Relaxed structures: Si0.53125Ge0.375Sn0.09375/Si0.46875Ge0.40625Sn0.125 on Ge(110)

Each layer is strained to the substrate's lattice, and an alloy is one quasirandom cell.

A superlattice of the two layers (Ge50Si64Sn14), relaxed in r2SCAN:
128
Lattice="7.9903 0 0 0 11.3 0 0 0 31.79" pbc="T T T"
Ge 0.121 5.776 0.969
Si 3.866 5.769 1.041
Ge 2.001 9.898 1.039
Si 5.983 9.938 0.993
Si 0.002 11.275 1.019
Si 3.986 11.27 1.012
Ge 2.026 4.236 1.065
Sn 5.963 4.336 1.111
Si 0.038 7.221 2.865
Si 3.986 1.338 2.958
Si 7.988 1.396 2.952
Si 2.015 2.713 2.961
Si 5.961 2.682 3.042
Si 3.934 7.114 2.967
Si 2.008 8.494 2.987
Ge 5.963 8.521 2.959
Si 5.89 4.176 4.813
Ge 2.069 4.075 4.942
Ge 3.985 5.623 4.888
Sn 7.976 5.63 4.857
Si 2.023 9.877 4.879
Si 5.965 9.919 4.941
Si 3.961 11.233 4.889
Ge 0.034 11.256 4.918
Ge 3.871 1.248 6.915
Si 0.124 1.299 6.937
Sn 5.996 2.713 6.857
Ge 3.978 7.061 6.921
Ge 2.017 8.549 6.884
Ge 5.966 8.551 6.939
Si 1.997 2.744 6.951
Ge 0.007 7.165 6.954
Ge 2.027 4.2 8.917
Si 3.876 5.75 8.939
Ge 0.122 5.768 8.942
Ge 2.011 9.91 8.949
Si 5.984 9.957 8.904
Si 4.003 11.264 8.933
Si 7.988 11.292 8.921
Sn 5.973 4.325 9.039
Si 0.056 7.217 10.821
Ge 5.973 8.505 10.844
Si 3.982 1.338 10.857
Si 0.011 1.386 10.867
Si 2.019 2.715 10.854
Si 3.93 7.113 10.856
Si 2.013 8.508 10.9
Si 5.968 2.656 10.955
Si 5.889 4.172 12.709
Ge 2.082 4.062 12.846
Ge 3.99 5.619 12.774
Sn 7.983 5.606 12.794
Si 2.032 9.868 12.81
Si 5.967 9.917 12.823
Si 3.968 11.24 12.787
Ge 0.038 11.256 12.838
Si 0.11 1.324 14.849
Ge 3.9 1.257 14.813
Sn 5.998 2.782 14.809
Ge 4.011 7.021 14.826
Ge 2.018 8.479 14.786
Ge 5.981 8.533 14.807
Si 2.005 2.741 14.872
Ge 7.981 7.134 14.886
Si 2.006 4.252 16.739
Si 4.011 11.156 16.743
Ge 6.002 4.351 16.846
Si 3.953 5.63 16.807
Ge 1.989 9.891 16.793
Si 6.022 9.895 16.794
Si 0.013 11.289 16.807
Ge 0.064 5.708 16.863
Si 0.064 1.399 18.738
Ge 6.124 2.791 18.689
Ge 1.897 2.941 18.743
Ge 3.966 7.099 18.724
Si 6.019 8.415 18.657
Sn 3.962 1.38 18.793
Si 0.031 7.128 18.806
Ge 1.975 8.533 18.813
Sn 6.031 4.329 20.725
Ge 0.135 0.071 20.785
Ge 1.968 4.281 20.819
Ge 3.909 5.768 20.787
Ge 0.096 5.853 20.841
Si 1.994 9.852 20.84
Sn 5.993 9.853 20.804
Si 3.854 11.255 20.919
Si 3.862 1.276 22.849
Si 1.959 8.506 22.811
Si 0.12 1.318 22.853
Sn 5.978 2.685 22.866
Ge 1.997 2.817 22.858
Si 0.033 7.143 22.854
Ge 3.963 7.108 22.863
Si 6.032 8.411 22.923
Si 3.997 11.164 24.718
Si 2.005 4.29 24.78
Ge 5.991 4.358 24.824
Ge 0.064 5.72 24.79
Si 3.943 5.651 24.805
Ge 1.98 9.881 24.777
Si 6.023 9.877 24.776
Si 0.018 11.275 24.799
Si 0.051 1.412 26.719
Ge 6.119 2.821 26.688
Ge 1.898 2.938 26.747
Ge 3.974 7.1 26.732
Si 6.01 8.435 26.669
Sn 3.971 1.378 26.793
Si 0.015 7.137 26.752
Ge 1.975 8.519 26.794
Sn 6.033 4.342 28.74
Ge 0.136 0.071 28.758
Ge 1.957 4.297 28.812
Ge 3.905 5.777 28.8
Ge 0.091 5.882 28.805
Si 1.986 9.857 28.805
Sn 5.994 9.855 28.821
Si 3.847 11.245 28.92
Si 0.138 1.289 30.837
Si 3.833 1.271 30.846
Sn 5.977 2.606 30.807
Ge 1.988 2.822 30.829
Si 0.046 7.178 30.824
Si 1.956 8.574 30.803
Ge 3.932 7.155 30.854
Si 6.018 8.43 30.955
